Relaxed surfaces of CaSrAg2Bi2 (P21/m)

Miller indices refer to the conventional cell with roughly a = 8.0 Å, b = 4.8 Å, c = 8.6 Å, beta = 90.5°. A slab's termination, or an adsorbate's site, needn't be the most stable one. Unless it was free, the lattice is the bulk crystal's, which may come from another functional.

A (101) slab (8 Ag, 8 Bi, 4 Ca and 4 Sr atoms), relaxed in r2SCAN+rVV10:
24
Lattice="4.7992 0 0 0 11.9199 0 0 0 25.2364" pbc="T T F"
Bi 1.2 11.101 7.606
Sr 3.599 1.565 8.175
Ca 1.2 7.92 8.277
Bi 1.2 4.239 8.495
Ag 3.599 10.08 8.669
Ag 3.599 5.747 8.893
Ag 1.2 2.189 10.532
Bi 3.599 8.019 10.684
Ag 1.2 6.289 10.902
Sr 1.2 10.559 11.129
Ca 3.599 4.239 11.432
Bi 3.599 1.027 11.662
Bi 1.2 5.098 13.574
Ca 1.2 1.886 13.804
Sr 3.599 7.486 14.108
Ag 3.599 11.756 14.335
Bi 1.2 10.026 14.552
Ag 3.599 3.936 14.704
Ag 1.2 0.378 16.343
Ag 1.2 7.965 16.567
Bi 3.599 1.886 16.742
Ca 3.599 10.125 16.96
Sr 1.2 4.56 17.062
Bi 3.599 6.944 17.631

A (21-1) slab (16 Ag, 16 Bi, 8 Ca and 8 Sr atoms), relaxed in r2SCAN+rVV10 with the first 24 atoms held:
48
Lattice="9.716 0 0 -4.8058 11.6385 0 0 0 25.2902" pbc="T T F"
Ag 6.095 3.911 10.643
Bi 3.649 9.758 10.65
Bi -1.331 9.732 10.775
Ca 3.892 1.436 10.993
Ag -3.714 11.445 10.973
Sr 1.317 7.255 11.131
Sr 5.964 7.341 11.215
Ca 8.195 1.522 11.354
Ag 1.279 3.151 11.374
Bi -1.104 4.864 11.572
Bi 3.631 4.838 11.696
Ag 1.186 10.685 11.703
Bi 1.11 1.078 13.594
Ag -1.25 6.869 13.587
Bi 5.845 1.052 13.719
Ag 3.462 2.765 13.916
Ca 6.263 4.394 13.936
Sr 3.688 10.213 14.075
Sr -1.382 10.299 14.159
Ca 0.849 4.48 14.297
Ag 3.649 6.109 14.317
Bi 1.267 7.822 14.515
Ag 8.362 2.004 14.647
Bi 6.002 7.796 14.64
Bi 1.207 6.918 7.532
Bi 6.091 6.757 7.697
Ag 3.694 0.766 8.097
Sr -1.125 4.472 8.174
Ca -3.461 9.955 8.236
Sr 3.585 4.494 8.253
Bi 6.212 1.912 8.428
Ca 1.117 10.046 8.458
Bi 1.193 1.85 8.585
Ag 3.648 7.832 8.563
Ag 8.556 0.28 8.694
Ag -1.188 7.742 8.752
Ag 1.123 9.813 16.539
Ag 5.902 5.636 16.596
Bi 3.548 4.066 16.705
Ag -3.712 9.723 16.728
Ca -1.182 7.508 16.832
Bi -1.471 4.004 16.862
Sr 1.156 1.421 17.038
Sr 5.866 1.444 17.116
Ca 3.397 7.599 17.055
Ag 1.047 5.15 17.193
Bi 3.56 10.797 17.593
Bi -1.271 10.637 17.758

A (10-1) slab (8 Ag, 8 Bi, 4 Ca and 4 Sr atoms), relaxed in r2SCAN+rVV10 with the first 12 atoms held:
24
Lattice="4.7992 0 0 0 11.6412 0 0 0 26.6539" pbc="T T F"
Ag 3.599 1.079 11.392
Bi 1.2 6.854 11.368
Ca 3.599 4.334 11.543
Sr 1.2 10.226 11.752
Bi 1.2 2.155 12.482
Ag 3.599 7.128 12.996
Ag 1.2 4.851 13.658
Bi 3.599 9.824 14.171
Sr 3.599 1.753 14.902
Ca 1.2 7.645 15.111
Bi 3.599 5.125 15.286
Ag 1.2 10.9 15.261
Bi 3.599 3.918 8.206
Ag 1.2 9.739 8.66
Ca 1.2 1.773 9.028
Sr 3.599 7.304 9.007
Bi 3.599 11.003 9.017
Ag 1.2 4.866 9.348
Ag 3.599 7.113 17.306
Bi 1.2 0.977 17.637
Sr 1.2 4.675 17.647
Ca 3.599 10.206 17.626
Ag 3.599 2.241 17.994
Bi 1.2 8.061 18.448
